Relaxed structures from a DFT study of these cases:
- Mo(CO)6 adsorbed on a full inhibitor layer of CF3COOH (bound by CF3COOH → C2OF3* + O* + ½ H2; 3.9 per nm²) on bare Mo(110)
- the reaction Mo(CO)6 → Mo(CO)5* + CO* at a full inhibitor layer of CF3COOH (bound by CF3COOH → C2OF3* + O* + ½ H2; 3.9 per nm²) on bare Mo(110)
- the reaction [O]* + Mo(CO)6 → [O]Mo(CO)5* + CO at a full inhibitor layer of CF3COOH (bound by CF3COOH → C2OF3* + O* + ½ H2; 3.9 per nm²) on bare Mo(110)
- Mo(CO)6 adsorbed on a full inhibitor layer of CF3COOH (bound by CF3COOH → C2OF3* + O* + ½ H2; 3.9 per nm²), less one molecule per cell, on bare Mo(110)
- the reaction [O]* + Mo(CO)6 → [O]Mo(CO)5* + CO at a full inhibitor layer of CF3COOH (bound by CF3COOH → C2OF3* + O* + ½ H2; 3.9 per nm²), less one molecule per cell, on bare Mo(110)

They can include metastable forms and reference structures, such as a clean host or a free molecule. Learned potentials proposed many of the starting structures, and made any amorphous part.

A slab (C16F15Mo89O16), relaxed in r2SCAN+rVV10 with the first 44 atoms held:
136
Lattice="12.9631 0 0 -6.1003 11.8623 0 0 0 27.5" pbc="T T F"
Mo 6.482 0 6
Mo 9.15 0.539 6
Mo 11.819 1.078 6
Mo 1.525 1.618 6
Mo 4.194 2.157 6
Mo 6.863 2.696 6
Mo 9.532 3.235 6
Mo -0.762 3.774 6
Mo 1.906 4.314 6
Mo 4.575 4.853 6
Mo 7.244 5.392 6
Mo -3.05 5.931 6
Mo -0.381 6.47 6
Mo 2.288 7.01 6
Mo 4.957 7.549 6
Mo 7.625 8.088 6
Mo -2.669 8.627 6
Mo 0 9.166 6
Mo 2.669 9.706 6
Mo 5.338 10.245 6
Mo -4.957 10.784 6
Mo -2.288 11.323 6
Mo 0 0 8.223
Mo 2.669 0.539 8.223
Mo 5.338 1.078 8.223
Mo 8.007 1.618 8.223
Mo 10.676 2.157 8.223
Mo 0.381 2.696 8.223
Mo 3.05 3.235 8.223
Mo 5.719 3.774 8.223
Mo 8.388 4.314 8.223
Mo -1.906 4.853 8.223
Mo 0.763 5.392 8.223
Mo 3.431 5.931 8.223
Mo 6.1 6.47 8.223
Mo 8.769 7.01 8.223
Mo -1.525 7.549 8.223
Mo 1.144 8.088 8.223
Mo 3.813 8.627 8.223
Mo 6.482 9.166 8.223
Mo -3.813 9.706 8.223
Mo -1.144 10.245 8.223
Mo 1.525 10.784 8.223
Mo 4.194 11.323 8.223
Mo 6.488 0.022 10.435
Mo 4.161 2.152 10.438
Mo 9.528 3.274 10.434
Mo -0.729 3.746 10.437
Mo 1.897 4.289 10.432
Mo 4.981 7.566 10.441
Mo -2.653 8.595 10.406
Mo 2.676 9.709 10.404
Mo -4.937 10.747 10.427
Mo 9.156 0.567 10.49
Mo 11.797 1.093 10.46
Mo 1.527 1.595 10.482
Mo 6.862 2.715 10.472
Mo 4.559 4.869 10.488
Mo 7.248 5.389 10.475
Mo -3.052 5.933 10.495
Mo -0.382 6.438 10.498
Mo 2.31 7.028 10.477
Mo 7.621 8.11 10.463
Mo 0.023 9.164 10.476
Mo 5.356 10.281 10.498
Mo -2.26 11.318 10.464
Mo 2.589 0.511 12.617
Mo 7.916 1.664 12.626
Mo 5.734 3.792 12.553
Mo 3.424 5.898 12.56
Mo 8.848 7.017 12.599
Mo 1.176 8.101 12.63
Mo -3.753 9.75 12.61
Mo -1.179 10.175 12.562
Mo 1.61 10.815 12.646
Mo 4.213 11.345 12.627
Mo 5.31 1.143 12.671
Mo 10.551 2.234 12.665
Mo 0.299 2.733 12.686
Mo 3.014 3.243 12.7
Mo 8.367 4.37 12.749
Mo -1.966 4.712 12.738
Mo 0.81 5.446 12.664
Mo 6.155 6.553 12.699
Mo -1.49 7.655 12.719
Mo 3.848 8.737 12.652
Mo 6.511 9.115 12.702
Mo 0.091 0.07 12.771
O 3.745 1.655 13.811
O 6.72 4.934 13.832
O 0.064 6.961 13.833
O -0.308 4.286 13.85
O 2.253 9.275 13.85
O -0.105 11.333 14.013
O 4.498 7.035 14.073
C 6.977 0.466 14.162
O 10.754 0.811 14.166
C 12.07 1.342 14.195
C 9.789 5.657 14.216
O -2.825 7.019 14.228
C 5.31 8.175 14.226
O 7.914 9.7 14.214
C -4.668 11.057 14.256
O 2.942 3.994 14.89
C 7.254 0.649 15.638
C -0.685 1.849 15.6
F 8.805 4.042 15.611
C 9.324 5.291 15.603
C -4.04 11.251 15.631
F 0.494 2.493 15.723
C 5.403 8.6 15.682
F -2.872 10.56 15.721
F 8.277 1.498 15.804
F 5.505 9.938 15.763
F 2.338 0.667 15.898
F 11.305 2.707 15.956
C 2.737 4.329 15.988
F 8.38 6.127 16.061
F 1.471 11.352 16.231
F 6.184 1.155 16.279
F 6.466 8.072 16.297
F 4.31 8.239 16.38
F 12.27 0.855 16.5
F -2.627 5.315 16.482
F -4.829 10.785 16.604
O 1.453 7.763 16.657
C 1.88 6.802 17.093
C 4.548 5.472 17.743
O 5.669 5.666 17.687
Mo 2.548 4.992 17.847
C 0.573 4.42 18.058
O -0.502 4.091 18.231
C 3.067 3.125 18.542
O 3.329 2.074 18.895
C 2.528 5.786 19.778
O 2.55 6.239 20.821

A slab (C16F15Mo89O16), relaxed in r2SCAN+rVV10 with the first 44 atoms held:
136
Lattice="12.9631 0 0 -6.1003 11.8623 0 0 0 27.5" pbc="T T F"
Mo 6.482 0 6
Mo 9.15 0.539 6
Mo 11.819 1.078 6
Mo 1.525 1.618 6
Mo 4.194 2.157 6
Mo 6.863 2.696 6
Mo 9.532 3.235 6
Mo -0.762 3.774 6
Mo 1.906 4.314 6
Mo 4.575 4.853 6
Mo 7.244 5.392 6
Mo -3.05 5.931 6
Mo -0.381 6.47 6
Mo 2.288 7.01 6
Mo 4.957 7.549 6
Mo 7.625 8.088 6
Mo -2.669 8.627 6
Mo 0 9.166 6
Mo 2.669 9.706 6
Mo 5.338 10.245 6
Mo -4.957 10.784 6
Mo -2.288 11.323 6
Mo 0 0 8.223
Mo 2.669 0.539 8.223
Mo 5.338 1.078 8.223
Mo 8.007 1.618 8.223
Mo 10.676 2.157 8.223
Mo 0.381 2.696 8.223
Mo 3.05 3.235 8.223
Mo 5.719 3.774 8.223
Mo 8.388 4.314 8.223
Mo -1.906 4.853 8.223
Mo 0.763 5.392 8.223
Mo 3.431 5.931 8.223
Mo 6.1 6.47 8.223
Mo 8.769 7.01 8.223
Mo -1.525 7.549 8.223
Mo 1.144 8.088 8.223
Mo 3.813 8.627 8.223
Mo 6.482 9.166 8.223
Mo -3.813 9.706 8.223
Mo -1.144 10.245 8.223
Mo 1.525 10.784 8.223
Mo 4.194 11.323 8.223
Mo 6.484 0.023 10.442
Mo 4.163 2.16 10.444
Mo 9.538 3.267 10.434
Mo -0.722 3.75 10.443
Mo 1.898 4.3 10.416
Mo 4.971 7.56 10.446
Mo -2.665 8.588 10.409
Mo 2.679 9.714 10.41
Mo -4.93 10.757 10.418
Mo 9.159 0.567 10.49
Mo 11.824 1.086 10.491
Mo 1.533 1.598 10.461
Mo 6.861 2.71 10.475
Mo 4.567 4.882 10.487
Mo 7.247 5.378 10.471
Mo -3.052 5.935 10.496
Mo -0.387 6.44 10.495
Mo 2.311 7.035 10.486
Mo 7.612 8.099 10.454
Mo 0.019 9.169 10.48
Mo 5.357 10.277 10.499
Mo -2.261 11.309 10.476
Mo 7.92 1.663 12.62
Mo 3.054 3.247 12.611
Mo 5.742 3.791 12.574
Mo 3.408 5.874 12.598
Mo 8.847 7.03 12.619
Mo 1.165 8.099 12.597
Mo -3.79 9.735 12.585
Mo -1.177 10.183 12.568
Mo 4.189 11.368 12.623
Mo 0.1 0.035 12.736
Mo 2.57 0.581 12.66
Mo 5.308 1.147 12.69
Mo 10.555 2.245 12.682
Mo 0.309 2.733 12.68
Mo 8.374 4.379 12.746
Mo -1.961 4.708 12.736
Mo 0.821 5.436 12.675
Mo 6.164 6.551 12.684
Mo -1.498 7.655 12.724
Mo 3.847 8.745 12.674
Mo 6.486 9.166 12.66
Mo 1.626 10.801 12.661
O 3.744 1.79 13.831
O 6.728 4.947 13.836
O 0.064 6.956 13.822
O -0.305 4.273 13.855
O 2.242 9.245 13.866
O 4.465 7.131 14.039
O -0.109 11.34 14.01
O 7.608 10.316 14.13
C 6.983 0.466 14.16
O 10.752 0.825 14.174
C 12.094 1.284 14.176
C 9.794 5.635 14.221
O -2.824 6.998 14.242
C 5.469 8.088 14.215
C -4.2 11.124 14.219
O 2.458 5.589 15.195
C 7.234 0.665 15.638
C -0.583 1.76 15.58
F 8.886 3.978 15.613
C 9.362 5.241 15.61
C -3.644 10.993 15.626
F 0.676 2.244 15.676
C 5.69 8.396 15.694
F -2.443 11.578 15.721
F 8.314 1.437 15.817
O -0.774 8.769 15.946
F -3.489 9.688 15.935
F 11.534 2.738 15.952
F 6.98 8.297 16.024
F 5.301 9.656 15.968
F 8.401 6.039 16.098
C 2.047 6.178 16.103
F 6.19 1.262 16.238
F 1.345 11.36 16.267
F 12.243 0.774 16.473
F -2.574 5.292 16.473
F 4.995 7.57 16.493
C -0.086 8.105 16.571
F -4.439 11.527 16.555
Mo 1.257 7.06 17.733
C 2.462 8.731 17.695
O 3.115 9.66 17.769
C 0.099 5.372 17.98
O -0.482 4.416 18.192
C 2.716 6.179 18.883
C 0.333 7.826 19.422
O 3.55 5.718 19.509
O -0.194 8.227 20.349

A slab (C10F15Mo88O10), relaxed in r2SCAN+rVV10 with the first 44 atoms held:
123
Lattice="12.9631 0 0 -6.1003 11.8623 0 0 0 25" pbc="T T F"
Mo 6.482 0 6
Mo 9.15 0.539 6
Mo 11.819 1.078 6
Mo 1.525 1.618 6
Mo 4.194 2.157 6
Mo 6.863 2.696 6
Mo 9.532 3.235 6
Mo -0.762 3.774 6
Mo 1.906 4.314 6
Mo 4.575 4.853 6
Mo 7.244 5.392 6
Mo -3.05 5.931 6
Mo -0.381 6.47 6
Mo 2.288 7.01 6
Mo 4.957 7.549 6
Mo 7.625 8.088 6
Mo -2.669 8.627 6
Mo 0 9.166 6
Mo 2.669 9.706 6
Mo 5.338 10.245 6
Mo -4.957 10.784 6
Mo -2.288 11.323 6
Mo 0 0 8.223
Mo 2.669 0.539 8.223
Mo 5.338 1.078 8.223
Mo 8.007 1.618 8.223
Mo 10.676 2.157 8.223
Mo 0.381 2.696 8.223
Mo 3.05 3.235 8.223
Mo 5.719 3.774 8.223
Mo 8.388 4.314 8.223
Mo -1.906 4.853 8.223
Mo 0.763 5.392 8.223
Mo 3.431 5.931 8.223
Mo 6.1 6.47 8.223
Mo 8.769 7.01 8.223
Mo -1.525 7.549 8.223
Mo 1.144 8.088 8.223
Mo 3.813 8.627 8.223
Mo 6.482 9.166 8.223
Mo -3.813 9.706 8.223
Mo -1.144 10.245 8.223
Mo 1.525 10.784 8.223
Mo 4.194 11.323 8.223
Mo 6.486 0.022 10.441
Mo 4.163 2.159 10.442
Mo 9.536 3.267 10.436
Mo -0.724 3.75 10.445
Mo 1.896 4.299 10.415
Mo 4.974 7.566 10.443
Mo -2.664 8.589 10.408
Mo 2.685 9.715 10.415
Mo -4.93 10.754 10.422
Mo 9.161 0.567 10.488
Mo 11.823 1.086 10.492
Mo 1.534 1.6 10.462
Mo 6.861 2.708 10.474
Mo 4.567 4.878 10.479
Mo 7.246 5.374 10.466
Mo 9.91 5.935 10.496
Mo -0.388 6.44 10.497
Mo 2.309 7.036 10.482
Mo 7.609 8.098 10.459
Mo 0.015 9.169 10.479
Mo 5.359 10.275 10.505
Mo -2.263 11.31 10.476
Mo 7.915 1.662 12.625
Mo 3.048 3.259 12.622
Mo 5.735 3.792 12.57
Mo 3.409 5.865 12.569
Mo 8.846 7.029 12.616
Mo 1.166 8.094 12.607
Mo -3.796 9.736 12.583
Mo -1.173 10.186 12.565
Mo 4.192 11.368 12.625
Mo 0.099 0.036 12.731
Mo 2.575 0.593 12.658
Mo 5.307 1.146 12.689
Mo 10.552 2.247 12.683
Mo 0.309 2.733 12.681
Mo 8.37 4.378 12.746
Mo -1.966 4.713 12.743
Mo 0.821 5.448 12.688
Mo 6.16 6.547 12.687
Mo -1.499 7.659 12.726
Mo 3.85 8.733 12.684
Mo 6.458 9.17 12.688
Mo 1.629 10.8 12.653
O 3.755 1.804 13.831
O 6.718 4.942 13.832
O 0.055 6.964 13.833
O -0.308 4.271 13.851
O 2.245 9.254 13.853
O 4.408 7.114 14.019
O -0.105 11.333 14.016
O 7.638 10.314 14.115
C 6.99 0.456 14.159
O 10.761 0.83 14.174
C 12.102 1.288 14.171
C 9.794 5.653 14.224
O -2.824 7.013 14.241
C 5.496 7.99 14.241
C -4.192 11.145 14.217
C 7.297 0.626 15.631
C -0.547 1.736 15.579
F 8.822 4.013 15.589
C 9.336 5.265 15.608
C -3.618 10.982 15.615
F 0.723 2.187 15.66
C 5.69 8.109 15.746
F 8.32 1.483 15.775
F -3.317 9.677 15.825
F -2.488 11.682 15.754
F -1.364 2.723 15.986
F 6.896 8.595 16.042
F 8.386 6.088 16.078
F 1.543 11.327 16.202
F 6.244 1.116 16.3
F 5.56 6.92 16.348
F 4.765 8.935 16.27
F 12.273 0.732 16.452
F -2.617 5.277 16.483
F -4.465 11.352 16.573

A slab (C16F15Mo89O16), relaxed in r2SCAN+rVV10 with the first 44 atoms held:
136
Lattice="12.9631 0 0 -6.1003 11.8623 0 0 0 27.5" pbc="T T F"
Mo 6.482 0 6
Mo 9.15 0.539 6
Mo 11.819 1.078 6
Mo 1.525 1.618 6
Mo 4.194 2.157 6
Mo 6.863 2.696 6
Mo 9.532 3.235 6
Mo -0.762 3.774 6
Mo 1.906 4.314 6
Mo 4.575 4.853 6
Mo 7.244 5.392 6
Mo -3.05 5.931 6
Mo -0.381 6.47 6
Mo 2.288 7.01 6
Mo 4.957 7.549 6
Mo 7.625 8.088 6
Mo -2.669 8.627 6
Mo 0 9.166 6
Mo 2.669 9.706 6
Mo 5.338 10.245 6
Mo -4.957 10.784 6
Mo -2.288 11.323 6
Mo 0 0 8.223
Mo 2.669 0.539 8.223
Mo 5.338 1.078 8.223
Mo 8.007 1.618 8.223
Mo 10.676 2.157 8.223
Mo 0.381 2.696 8.223
Mo 3.05 3.235 8.223
Mo 5.719 3.774 8.223
Mo 8.388 4.314 8.223
Mo -1.906 4.853 8.223
Mo 0.763 5.392 8.223
Mo 3.431 5.931 8.223
Mo 6.1 6.47 8.223
Mo 8.769 7.01 8.223
Mo -1.525 7.549 8.223
Mo 1.144 8.088 8.223
Mo 3.813 8.627 8.223
Mo 6.482 9.166 8.223
Mo -3.813 9.706 8.223
Mo -1.144 10.245 8.223
Mo 1.525 10.784 8.223
Mo 4.194 11.323 8.223
Mo 6.488 0.022 10.435
Mo 4.161 2.152 10.438
Mo 9.528 3.274 10.435
Mo -0.728 3.745 10.437
Mo 1.897 4.289 10.432
Mo 4.981 7.565 10.441
Mo -2.653 8.595 10.406
Mo 2.676 9.709 10.404
Mo -4.936 10.747 10.427
Mo 9.155 0.567 10.489
Mo 11.797 1.093 10.461
Mo 1.528 1.595 10.481
Mo 6.862 2.715 10.472
Mo 4.559 4.869 10.488
Mo 7.247 5.389 10.475
Mo -3.052 5.934 10.494
Mo -0.382 6.438 10.498
Mo 2.31 7.028 10.476
Mo 7.621 8.11 10.462
Mo 0.023 9.163 10.476
Mo 5.357 10.281 10.498
Mo -2.26 11.318 10.465
Mo 2.587 0.513 12.618
Mo 7.916 1.664 12.627
Mo 5.735 3.792 12.553
Mo 3.424 5.899 12.559
Mo 8.849 7.017 12.6
Mo 1.176 8.1 12.628
Mo -3.755 9.75 12.609
Mo -1.177 10.176 12.563
Mo 1.609 10.815 12.647
Mo 4.211 11.347 12.627
Mo 5.31 1.144 12.671
Mo 10.55 2.235 12.667
Mo 0.299 2.733 12.685
Mo 3.014 3.244 12.699
Mo 8.366 4.371 12.749
Mo -1.967 4.713 12.737
Mo 0.81 5.447 12.664
Mo 6.156 6.554 12.699
Mo -1.49 7.656 12.72
Mo 3.847 8.737 12.652
Mo 6.508 9.119 12.699
Mo 0.091 0.071 12.771
O 3.745 1.656 13.811
O -0.309 4.287 13.849
O 6.72 4.935 13.832
O 0.064 6.961 13.833
O 2.253 9.275 13.85
O -0.104 11.333 14.015
O 4.497 7.036 14.073
C 6.975 0.467 14.163
O 10.754 0.812 14.168
C 12.07 1.341 14.195
C 9.793 5.661 14.218
O -2.824 7.023 14.229
C 5.313 8.174 14.226
O 7.908 9.711 14.211
C -4.656 11.064 14.254
O 2.946 3.996 14.887
C 7.25 0.659 15.638
C -0.68 1.847 15.598
F 8.812 4.044 15.61
C 9.329 5.293 15.604
C -4.031 11.25 15.632
F 0.503 2.487 15.716
C 5.408 8.597 15.682
F -2.868 10.551 15.722
F 8.271 1.514 15.8
F 5.503 9.935 15.765
F 2.355 0.664 15.904
F 11.315 2.708 15.957
C 2.753 4.323 15.99
F 8.384 6.126 16.064
F 1.472 11.369 16.24
F 6.178 1.166 16.274
F 6.478 8.074 16.291
F 4.321 8.229 16.383
F 12.275 0.854 16.498
F -2.622 5.317 16.483
F -4.825 10.786 16.601
O 1.476 7.743 16.671
C 1.902 6.783 17.108
O 5.686 5.676 17.695
C 4.568 5.467 17.751
Mo 2.573 4.972 17.856
C 0.597 4.398 18.068
O -0.479 4.073 18.238
C 3.107 3.102 18.533
O 3.379 2.049 18.873
C 2.553 5.754 19.791
O 2.571 6.2 20.837

A slab (C16F15Mo89O16), relaxed in r2SCAN+rVV10 with the first 44 atoms held:
136
Lattice="12.9631 0 0 -6.1003 11.8623 0 0 0 27.5" pbc="T T F"
Mo 6.482 0 6
Mo 9.15 0.539 6
Mo 11.819 1.078 6
Mo 1.525 1.618 6
Mo 4.194 2.157 6
Mo 6.863 2.696 6
Mo 9.532 3.235 6
Mo -0.762 3.774 6
Mo 1.906 4.314 6
Mo 4.575 4.853 6
Mo 7.244 5.392 6
Mo -3.05 5.931 6
Mo -0.381 6.47 6
Mo 2.288 7.01 6
Mo 4.957 7.549 6
Mo 7.625 8.088 6
Mo -2.669 8.627 6
Mo 0 9.166 6
Mo 2.669 9.706 6
Mo 5.338 10.245 6
Mo -4.957 10.784 6
Mo -2.288 11.323 6
Mo 0 0 8.223
Mo 2.669 0.539 8.223
Mo 5.338 1.078 8.223
Mo 8.007 1.618 8.223
Mo 10.676 2.157 8.223
Mo 0.381 2.696 8.223
Mo 3.05 3.235 8.223
Mo 5.719 3.774 8.223
Mo 8.388 4.314 8.223
Mo -1.906 4.853 8.223
Mo 0.763 5.392 8.223
Mo 3.431 5.931 8.223
Mo 6.1 6.47 8.223
Mo 8.769 7.01 8.223
Mo -1.525 7.549 8.223
Mo 1.144 8.088 8.223
Mo 3.813 8.627 8.223
Mo 6.482 9.166 8.223
Mo -3.813 9.706 8.223
Mo -1.144 10.245 8.223
Mo 1.525 10.784 8.223
Mo 4.194 11.323 8.223
Mo 6.465 0.012 10.428
Mo 9.555 3.251 10.407
Mo -0.705 3.767 10.446
Mo 7.27 5.376 10.429
Mo 7.601 8.101 10.416
Mo -2.683 8.611 10.376
Mo 2.642 9.692 10.443
Mo -4.953 10.757 10.4
Mo 9.148 0.551 10.472
Mo 11.832 1.092 10.466
Mo 1.532 1.612 10.468
Mo 4.178 2.169 10.452
Mo 6.881 2.692 10.47
Mo 1.923 4.34 10.515
Mo 4.605 4.828 10.476
Mo -3.034 5.943 10.457
Mo -0.382 6.463 10.51
Mo 2.292 7.021 10.536
Mo 4.94 7.524 10.477
Mo -0.026 9.175 10.451
Mo 5.321 10.244 10.477
Mo -2.283 11.322 10.459
Mo -3.823 9.716 12.544
Mo -1.164 10.203 12.548
Mo 2.536 0.521 12.638
Mo 7.919 1.636 12.609
Mo 10.573 2.207 12.64
Mo 8.836 7.03 12.568
Mo 6.45 9.129 12.601
Mo 4.159 11.352 12.576
Mo 0.041 0.002 12.727
Mo 5.249 1.138 12.657
Mo 0.289 2.67 12.706
Mo 5.806 3.775 12.657
Mo 8.456 4.349 12.669
Mo -1.922 4.743 12.693
Mo 6.264 6.538 12.665
Mo -1.575 7.653 12.702
Mo 1.007 8.09 12.671
Mo 1.52 10.796 12.654
Mo 2.989 3.202 12.763
Mo 3.719 5.827 12.818
Mo 3.69 8.783 12.811
Mo 0.927 5.448 12.943
O 3.695 1.574 13.844
O -0.372 4.206 13.838
O 6.963 5.001 13.769
O -0.18 6.992 13.904
O 3.044 10.335 13.9
C 2.356 6.734 13.965
C 6.892 0.474 14.134
O 7.618 10.208 14.073
O -0.203 11.356 14.06
O 10.633 0.842 14.157
C 12.001 1.182 14.186
C 9.796 5.651 14.188
O -2.892 7.024 14.226
C 5.233 8.172 14.184
C -4.263 11.088 14.205
C 4.213 4.023 14.32
O 5.055 6.783 14.267
O 2.299 8.022 14.32
O 5.271 3.451 14.687
Mo 2.669 5.009 15.465
C 7.251 0.672 15.594
C -0.701 1.615 15.603
F 8.829 3.995 15.56
C 9.266 5.271 15.556
C 5.428 8.718 15.584
F 5.403 10.057 15.593
C -3.719 10.92 15.619
F 8.289 1.52 15.68
F 0.573 2.051 15.742
F -3.419 9.615 15.824
F -2.605 11.624 15.812
F 8.251 6.062 15.937
F 11.433 2.61 15.966
C 0.717 4.785 16.078
F 6.59 8.319 16.129
F 1.502 11.382 16.178
F 6.228 1.184 16.287
C 4.423 5.392 16.409
F 4.448 8.301 16.413
F 12.077 0.627 16.478
F -2.75 5.378 16.492
F -4.61 11.272 16.548
C 2.872 3.392 16.663
O -0.223 4.762 16.716
C 2.224 6.533 16.713
O 5.357 5.526 17.043
O 3.019 2.47 17.316
O 1.975 7.405 17.4

A slab (C10F15Mo88O10), relaxed in r2SCAN+rVV10 with the first 44 atoms held:
123
Lattice="12.9631 0 0 -6.1003 11.8623 0 0 0 25" pbc="T T F"
Mo 6.482 0 6
Mo 9.15 0.539 6
Mo 11.819 1.078 6
Mo 1.525 1.618 6
Mo 4.194 2.157 6
Mo 6.863 2.696 6
Mo 9.532 3.235 6
Mo -0.762 3.774 6
Mo 1.906 4.314 6
Mo 4.575 4.853 6
Mo 7.244 5.392 6
Mo -3.05 5.931 6
Mo -0.381 6.47 6
Mo 2.288 7.01 6
Mo 4.957 7.549 6
Mo 7.625 8.088 6
Mo -2.669 8.627 6
Mo 0 9.166 6
Mo 2.669 9.706 6
Mo 5.338 10.245 6
Mo -4.957 10.784 6
Mo -2.288 11.323 6
Mo 0 0 8.223
Mo 2.669 0.539 8.223
Mo 5.338 1.078 8.223
Mo 8.007 1.618 8.223
Mo 10.676 2.157 8.223
Mo 0.381 2.696 8.223
Mo 3.05 3.235 8.223
Mo 5.719 3.774 8.223
Mo 8.388 4.314 8.223
Mo -1.906 4.853 8.223
Mo 0.763 5.392 8.223
Mo 3.431 5.931 8.223
Mo 6.1 6.47 8.223
Mo 8.769 7.01 8.223
Mo -1.525 7.549 8.223
Mo 1.144 8.088 8.223
Mo 3.813 8.627 8.223
Mo 6.482 9.166 8.223
Mo -3.813 9.706 8.223
Mo -1.144 10.245 8.223
Mo 1.525 10.784 8.223
Mo 4.194 11.323 8.223
Mo 6.486 0.022 10.441
Mo 4.163 2.159 10.441
Mo 9.536 3.268 10.437
Mo -0.725 3.75 10.443
Mo 1.896 4.301 10.415
Mo 4.975 7.567 10.442
Mo -2.664 8.59 10.408
Mo 2.685 9.714 10.415
Mo -4.931 10.754 10.422
Mo 9.161 0.567 10.488
Mo 11.822 1.086 10.491
Mo 1.534 1.601 10.461
Mo 6.861 2.708 10.474
Mo 4.566 4.88 10.48
Mo 7.245 5.374 10.466
Mo -3.054 5.936 10.496
Mo -0.388 6.441 10.496
Mo 2.311 7.037 10.481
Mo 7.609 8.098 10.461
Mo 0.017 9.169 10.478
Mo 5.359 10.274 10.506
Mo -2.263 11.311 10.477
Mo 7.914 1.662 12.624
Mo 3.047 3.259 12.62
Mo 5.735 3.79 12.571
Mo 3.411 5.867 12.568
Mo 8.846 7.028 12.617
Mo 1.166 8.094 12.608
Mo -3.794 9.734 12.581
Mo -1.173 10.187 12.565
Mo 4.191 11.37 12.625
Mo 0.097 0.037 12.729
Mo 2.572 0.594 12.659
Mo 5.304 1.148 12.688
Mo 10.551 2.249 12.683
Mo 0.309 2.733 12.68
Mo 8.37 4.377 12.746
Mo -1.965 4.713 12.741
Mo 0.821 5.448 12.686
Mo 6.162 6.545 12.687
Mo -1.498 7.661 12.725
Mo 3.85 8.732 12.685
Mo 6.456 9.173 12.689
Mo 1.629 10.801 12.652
O 3.752 1.804 13.831
O 6.718 4.941 13.833
O 0.054 6.964 13.832
O -0.309 4.271 13.85
O 2.245 9.256 13.853
O 4.404 7.12 14.023
O -0.103 11.329 14.016
O 7.641 10.311 14.117
C 6.982 0.461 14.157
O 10.755 0.833 14.175
C 12.098 1.285 14.17
C 9.794 5.651 14.224
O -2.822 7.011 14.24
C 5.504 7.983 14.241
C -4.191 11.145 14.214
C 7.28 0.642 15.63
C -0.549 1.734 15.577
F 8.826 4.011 15.591
C 9.34 5.263 15.609
C -3.611 10.983 15.611
F 0.722 2.184 15.655
C 5.706 8.104 15.744
F -2.483 11.687 15.747
F 8.309 1.49 15.775
F -3.305 9.68 15.821
F -1.364 2.722 15.983
F 6.922 8.569 16.033
F 8.392 6.086 16.08
F 1.509 11.344 16.213
F 6.225 1.147 16.286
F 4.799 8.951 16.267
F 5.555 6.921 16.353
F 12.272 0.731 16.451
F -2.611 5.274 16.481
F -4.458 11.351 16.57
